Relaxed structures: P63/mmc AgAlO2(11-20) on R-3m RbSmSe2(10-14)

2 cells of AgAlO2(11-20) on 3 of RbSmSe2(10-14), with [1-100] along [3-2-1-1]; the film is strained by +3.5% and −4.5% in the plane and +0.4% along its normal. The learned potential PET-MAD placed the film on the substrate, for up to three pairs of terminations. DFT then relaxed up to 6 Å on each side of the interface, with the rest of the substrate held and the rest of the film rigid, and the same atoms of each slab alone.

The interface (52 Ag, 52 Al, 104 O, 18 Rb, 36 Se and 18 Sm atoms), relaxed in r2SCAN+rVV10:
280
Lattice="4.289 9.3315 0 -8.578 9.3315 0 0 0 50.4" pbc="T T F"
Se 0.001 2.338 7.144
Se -4.288 11.67 7.144
Se 0.001 11.67 7.144
Rb -6.429 8.867 7.17
Rb -2.14 8.867 7.17
Rb 2.149 8.867 7.17
Sm -2.146 4.131 7.612
Se -4.29 6.13 7.588
Se -0.001 6.13 7.588
Sm -6.435 13.463 7.612
Sm -2.146 13.463 7.612
Se -4.29 15.461 7.588
Rb -0.001 1.467 10.431
Se -2.145 4.208 10.358
Rb -4.29 10.798 10.431
Rb -0.001 10.798 10.431
Se -6.434 13.539 10.358
Se -2.145 13.539 10.358
Sm -4.291 6.205 10.457
Sm -0.002 6.205 10.457
Sm -4.291 15.536 10.457
Se -6.436 8.131 10.669
Se -2.147 8.131 10.669
Se 2.142 8.131 10.669
Se -4.289 6.077 13.352
Se 0 6.077 13.352
Se -4.289 15.408 13.352
Rb -2.144 3.417 13.556
Sm -6.433 8.083 13.556
Sm -2.144 8.083 13.556
Sm 2.144 8.083 13.556
Rb -6.433 12.749 13.556
Rb -2.145 12.749 13.556
Se 0 0.758 13.761
Se -4.289 10.089 13.761
Se 0 10.089 13.761
Se -6.433 8.048 16.5
Se -2.144 8.048 16.5
Se 2.144 8.048 16.5
Sm 0 0.723 16.704
Rb -4.289 5.389 16.704
Rb 0 5.389 16.704
Sm -4.289 10.055 16.704
Sm 0 10.055 16.704
Rb -4.289 14.72 16.704
Se -2.144 2.729 16.909
Se -6.433 12.061 16.909
Se -2.144 12.061 16.909
Se -4.268 10.053 19.629
Se 0.036 0.694 19.654
Se -0.004 10.016 19.658
Sm -6.389 12.048 19.809
Sm -2.171 2.65 19.872
Rb -6.354 7.362 19.931
Rb -2.167 7.387 19.911
Rb 2.146 7.407 19.9
Sm -2.099 12.08 19.865
Se -0.026 4.724 19.984
Se -4.25 14.094 19.951
Se -4.226 4.684 20.203
Se -2.165 12.006 22.746
Se -6.422 12.09 22.68
Sm 0.021 4.652 22.777
Se -2.033 2.551 22.865
Rb -4.344 9.454 22.888
Sm -4.244 14.102 22.913
Rb -8.519 9.328 22.986
Rb -0.208 9.284 23.105
Sm 0.097 13.792 23.303
Se -2.15 6.596 23.392
Se 2.033 6.624 23.4
Se -1.954 16.026 23.663
O -4.156 13.641 25.018
O -0.128 12.919 25.397
Ag 2.104 8.418 25.55
Ag -2.056 14.188 25.635
Ag -0.153 3.86 25.804
O 0.338 9.614 25.837
O -1.904 4.844 25.91
Al -1.997 6.694 25.913
O -2.134 8.523 25.907
Ag -4.016 9.274 25.92
O -5.976 9.892 25.898
O -4.417 17.104 25.909
O -6.884 12.413 26.001
Al 0.136 11.342 26.064
Al -5.45 13.39 26.057
Al -7.297 8.788 26.206
Ag 1.067 6.215 27.124
Ag -2.931 11.745 27.144
Ag -1.192 1.485 27.171
Ag -5.061 6.942 27.205
Al -0.917 9.02 27.19
O -5.586 14.777 27.209
Al -2.967 4.383 27.305
O -3.174 6.27 27.313
O -0.764 7.08 27.289
O -1.076 10.972 27.349
Al -6.387 11.184 27.285
O 1.328 11.839 27.316
O -7.906 10.035 27.411
O -4.848 12.342 27.408
Al -4.258 16.065 27.409
O -6.907 7.688 27.559
Ag -1.859 14.038 28.647
Ag -0.058 3.917 28.734
O -2.098 8.599 28.739
Ag 2.036 8.585 28.689
O 0.22 9.445 28.723
O 0.036 13.312 28.703
O -3.74 14.803 28.738
O -1.896 4.76 28.783
Al -1.988 6.7 28.759
Ag -3.984 9.366 28.752
O -5.884 10.112 28.799
Al 0.105 11.366 28.787
O -6.796 12.434 28.789
Al -5.242 13.581 28.797
O -4.684 17.128 28.838
Al -7.4 8.961 28.887
Ag -1.162 1.593 30.167
Al -3.101 4.357 30.203
O -3.19 6.28 30.195
Ag 1.006 6.255 30.156
Ag -5.067 7.037 30.176
O -0.844 7.075 30.209
Al -0.953 9.003 30.183
O -7.876 10.131 30.245
O -1.053 10.94 30.207
Al -6.329 11.31 30.216
Ag -2.918 11.71 30.166
O 1.28 11.756 30.193
O -4.783 12.481 30.232
O -5.711 14.782 30.184
Al -4.189 15.965 30.238
O -6.944 7.804 30.262
Ag -0.077 3.922 31.653
O -1.935 4.729 31.652
Al -2.036 6.66 31.652
O -2.136 8.595 31.652
Ag 2.068 8.588 31.653
Al -7.399 8.988 31.651
Ag -4.006 9.373 31.651
O 0.209 9.394 31.652
O -5.867 10.173 31.651
Al 0.108 11.325 31.652
O -6.787 12.47 31.651
O 0.009 13.261 31.652
Al -5.255 13.653 31.651
Ag -1.861 14.039 31.651
O -3.723 14.839 31.651
O -4.643 17.136 31.651
Ag -1.149 1.589 33.094
Al -3.108 4.327 33.093
O -3.208 6.262 33.093
Ag 0.995 6.255 33.094
Ag -5.078 7.04 33.092
O -0.863 7.061 33.093
O -6.939 7.84 33.092
Al -0.964 8.993 33.093
O -7.86 10.137 33.092
O -1.064 10.928 33.093
Al -6.327 11.32 33.092
Ag -2.933 11.706 33.092
O 1.281 11.727 33.093
O -4.795 12.506 33.092
O -5.715 14.803 33.092
Al -4.182 15.986 33.092
Ag -0.077 3.922 34.535
O -1.935 4.729 34.534
Al -2.036 6.66 34.534
O -2.136 8.595 34.534
Ag 2.068 8.588 34.535
Al -7.399 8.988 34.533
Ag -4.006 9.373 34.532
O 0.209 9.394 34.534
O -5.867 10.173 34.533
Al 0.108 11.325 34.534
O -6.787 12.47 34.533
O 0.009 13.261 34.534
Al -5.255 13.653 34.533
Ag -1.861 14.039 34.532
O -3.723 14.839 34.533
O -4.643 17.136 34.533
Ag -1.149 1.589 35.976
Al -3.108 4.327 35.974
O -3.208 6.262 35.975
Ag 0.995 6.255 35.976
Ag -5.078 7.04 35.973
O -0.863 7.061 35.975
O -6.939 7.84 35.974
Al -0.964 8.993 35.974
O -7.86 10.137 35.974
O -1.064 10.928 35.975
Al -6.327 11.32 35.974
Ag -2.933 11.706 35.973
O 1.281 11.727 35.975
O -4.795 12.506 35.974
O -5.715 14.803 35.974
Al -4.182 15.986 35.974
Ag -0.077 3.922 37.416
O -1.935 4.729 37.415
Al -2.036 6.66 37.415
O -2.136 8.595 37.416
Ag 2.068 8.588 37.416
Al -7.399 8.988 37.415
Ag -4.006 9.373 37.414
O 0.209 9.394 37.415
O -5.867 10.173 37.415
Al 0.108 11.325 37.415
O -6.787 12.47 37.414
O 0.009 13.261 37.416
Al -5.255 13.653 37.415
Ag -1.861 14.039 37.414
O -3.723 14.839 37.415
O -4.643 17.136 37.414
O -3.211 6.259 38.836
O -0.863 7.062 38.836
O -6.941 7.832 38.835
O -7.86 10.143 38.834
O -1.067 10.925 38.836
O 1.282 11.727 38.836
O -4.796 12.498 38.835
O -5.715 14.809 38.834
Ag -1.146 1.6 38.863
Al -3.109 4.327 38.877
Ag 0.999 6.266 38.863
Ag -5.08 7.037 38.862
Al -0.964 8.993 38.877
Al -6.328 11.321 38.876
Ag -2.935 11.702 38.862
Al -4.184 15.986 38.876
Al -2.038 6.658 40.23
Al -7.401 8.988 40.228
Al 0.107 11.324 40.23
Al -5.257 13.653 40.228
Ag -0.066 3.949 40.327
O -1.935 4.734 40.313
O -2.139 8.582 40.312
Ag 2.079 8.615 40.327
Ag -4.013 9.359 40.327
O 0.209 9.4 40.313
O -5.875 10.16 40.31
O -6.782 12.48 40.31
O 0.005 13.248 40.312
Ag -1.868 14.024 40.327
O -3.731 14.825 40.31
O -4.637 17.146 40.31
O -3.259 6.22 41.671
O -0.818 7.094 41.672
O -6.941 7.774 41.669
O -7.863 10.2 41.671
O -1.115 10.886 41.671
O 1.326 11.76 41.672
O -4.796 12.439 41.669
O -5.719 14.866 41.671
Ag -1.122 1.653 41.785
Ag 1.023 6.319 41.785
Ag -5.102 6.991 41.784
Ag -2.958 11.657 41.784
Al -3.111 4.324 41.869
Al -0.966 8.99 41.869
Al -6.328 11.319 41.866
Al -4.184 15.985 41.866
Al -2.039 6.657 42.908
Al -7.401 8.985 42.908
Al 0.105 11.322 42.908
Al -5.256 13.651 42.908
O -1.886 4.939 43.241
O -2.192 8.375 43.241
O 0.259 9.605 43.241
O -6 9.991 43.239
O -6.658 12.646 43.238
O -0.047 13.041 43.241
O -3.855 14.657 43.239
O -4.513 17.312 43.238
Ag 0 4.086 43.321
Ag 2.145 8.751 43.321
Ag -4.075 9.23 43.321
Ag -1.931 13.896 43.321

The strained slab of P63/mmc AgAlO2(11-20) alone (52 Ag, 52 Al and 104 O atoms), relaxed in r2SCAN+rVV10:
208
Lattice="4.289 9.3315 0 -8.578 9.3315 0 0 0 30.72" pbc="T T F"
Ag 0.038 4.063 6.572
O -1.839 4.94 6.647
O -2.139 8.377 6.648
Ag 2.183 8.729 6.572
Ag -4.018 9.248 6.572
O 0.306 9.605 6.647
O 0.005 13.043 6.648
Ag -1.874 13.914 6.572
O -5.95 9.992 6.65
O -6.609 12.646 6.651
O -3.806 14.658 6.65
O -4.465 17.312 6.651
Al -1.989 6.658 6.979
Al -7.352 8.986 6.981
Al 0.156 11.324 6.979
Al -5.207 13.652 6.98
Al -3.061 4.326 8.025
Al -0.916 8.991 8.025
Al -6.279 11.319 8.027
Al -4.135 15.985 8.027
Ag -1.077 1.644 8.106
Ag 1.068 6.309 8.105
Ag -5.047 7.001 8.105
Ag -2.902 11.667 8.105
O -3.209 6.225 8.218
O -0.767 7.092 8.217
O -6.886 7.774 8.218
O -7.817 10.198 8.219
O -1.065 10.89 8.219
O 1.377 11.758 8.218
O -4.742 12.44 8.218
O -5.673 14.863 8.218
Ag -0.017 3.947 9.556
O -1.885 4.733 9.571
O -2.09 8.585 9.571
Ag 2.127 8.613 9.556
Ag -3.962 9.361 9.555
O 0.26 9.399 9.571
O -5.824 10.159 9.571
O -6.734 12.479 9.572
O 0.054 13.25 9.571
Ag -1.817 14.027 9.555
O -3.679 14.825 9.571
O -4.589 17.145 9.572
Al -1.987 6.659 9.66
Al -7.351 8.986 9.66
Al 0.157 11.325 9.66
Al -5.206 13.652 9.66
Ag -1.096 1.599 11.031
Al -3.059 4.326 11.018
Ag 1.049 6.265 11.031
Ag -5.029 7.038 11.03
O -6.892 7.83 11.05
Al -0.914 8.992 11.018
Al -6.278 11.319 11.017
Ag -2.884 11.704 11.03
O 1.332 11.728 11.05
O -4.748 12.496 11.05
Al -4.134 15.985 11.017
O -3.162 6.256 11.05
O -0.812 7.062 11.05
O -7.809 10.142 11.05
O -1.017 10.922 11.05
O -5.664 14.808 11.05
Ag -0.027 3.921 12.48
O -1.886 4.727 12.479
Al -1.986 6.659 12.479
O -2.086 8.594 12.479
Ag 2.117 8.587 12.48
Al -7.349 8.986 12.478
Ag -3.956 9.372 12.477
O 0.259 9.393 12.479
O -5.818 10.172 12.478
Al 0.158 11.324 12.479
O -6.738 12.469 12.478
O 0.058 13.26 12.479
Al -5.205 13.652 12.478
Ag -1.811 14.038 12.477
O -3.673 14.838 12.478
O -4.593 17.135 12.478
Ag -1.099 1.588 13.92
Al -3.058 4.326 13.919
O -3.158 6.261 13.92
Ag 1.045 6.254 13.92
Ag -5.028 7.039 13.918
O -0.813 7.06 13.919
O -6.89 7.839 13.919
Al -0.914 8.992 13.919
O -7.81 10.136 13.919
O -1.014 10.927 13.92
Al -6.277 11.319 13.919
Ag -2.884 11.705 13.918
O 1.331 11.726 13.919
O -4.745 12.505 13.919
O -5.665 14.802 13.919
Al -4.133 15.985 13.919
Ag -0.027 3.921 15.361
O -1.886 4.727 15.36
Al -1.986 6.659 15.36
O -2.086 8.594 15.36
Ag 2.117 8.587 15.361
Al -7.349 8.986 15.36
Ag -3.956 9.372 15.359
O 0.259 9.393 15.36
O -5.818 10.172 15.359
Al 0.158 11.324 15.36
O -6.738 12.469 15.359
O 0.058 13.26 15.36
Al -5.205 13.652 15.36
Ag -1.811 14.038 15.359
O -3.673 14.838 15.359
O -4.593 17.135 15.359
Ag -1.099 1.588 16.802
Al -3.058 4.326 16.801
O -3.158 6.261 16.801
Ag 1.045 6.254 16.802
Ag -5.028 7.039 16.8
O -0.813 7.06 16.801
O -6.89 7.839 16.8
Al -0.914 8.992 16.801
O -7.81 10.136 16.8
O -1.014 10.927 16.801
Al -6.277 11.319 16.8
Ag -2.884 11.705 16.8
O 1.331 11.726 16.801
O -4.745 12.505 16.8
O -5.665 14.802 16.8
Al -4.133 15.985 16.8
Ag -0.027 3.921 18.243
O -1.886 4.727 18.242
Al -1.986 6.659 18.242
O -2.086 8.594 18.242
Ag 2.117 8.587 18.243
Al -7.349 8.986 18.241
Ag -3.956 9.372 18.241
O 0.259 9.393 18.242
O -5.818 10.172 18.241
Al 0.158 11.324 18.242
O -6.738 12.469 18.241
O 0.058 13.26 18.242
Al -5.205 13.652 18.241
Ag -1.811 14.038 18.241
O -3.673 14.838 18.241
O -4.593 17.135 18.241
Ag -1.096 1.599 19.69
Al -3.059 4.326 19.703
O -3.162 6.258 19.662
Ag 1.048 6.265 19.69
Ag -5.03 7.036 19.689
O -0.813 7.061 19.663
O -6.891 7.831 19.661
Al -0.915 8.992 19.703
O -7.81 10.142 19.661
O -1.017 10.924 19.662
Al -6.278 11.32 19.702
Ag -2.886 11.701 19.689
O 1.332 11.726 19.663
O -4.747 12.497 19.661
O -5.665 14.808 19.661
Al -4.134 15.985 19.702
O -1.885 4.733 21.139
Al -1.988 6.657 21.056
O -2.089 8.581 21.139
Al -7.351 8.986 21.055
O 0.259 9.399 21.139
O -5.826 10.159 21.137
Al 0.156 11.323 21.056
O -6.732 12.479 21.136
O 0.055 13.247 21.139
Al -5.207 13.652 21.055
O -3.681 14.824 21.137
O -4.588 17.145 21.136
Ag -0.016 3.948 21.154
Ag 2.128 8.614 21.154
Ag -3.963 9.358 21.154
Ag -1.818 14.023 21.154
O -3.21 6.219 22.497
O -0.769 7.093 22.498
O -6.891 7.773 22.496
O -7.814 10.199 22.497
O -1.065 10.884 22.497
O 1.376 11.759 22.498
O -4.747 12.438 22.496
O -5.669 14.865 22.497
Ag -1.072 1.652 22.611
Ag 1.072 6.318 22.611
Ag -5.053 6.99 22.61
Ag -2.908 11.656 22.61
Al -3.061 4.323 22.695
Al -0.917 8.989 22.695
Al -6.279 11.318 22.692
Al -4.134 15.983 22.692
Al -1.99 6.656 23.735
Al -7.351 8.984 23.734
Al 0.155 11.321 23.735
Al -5.206 13.65 23.734
Ag 0.05 4.085 24.148
O -1.836 4.938 24.067
O -2.142 8.374 24.068
Ag 2.195 8.75 24.148
Ag -4.026 9.229 24.147
O 0.309 9.604 24.067
O -5.95 9.99 24.066
O -6.608 12.645 24.064
O 0.003 13.04 24.068
Ag -1.881 13.895 24.147
O -3.806 14.655 24.066
O -4.464 17.311 24.064
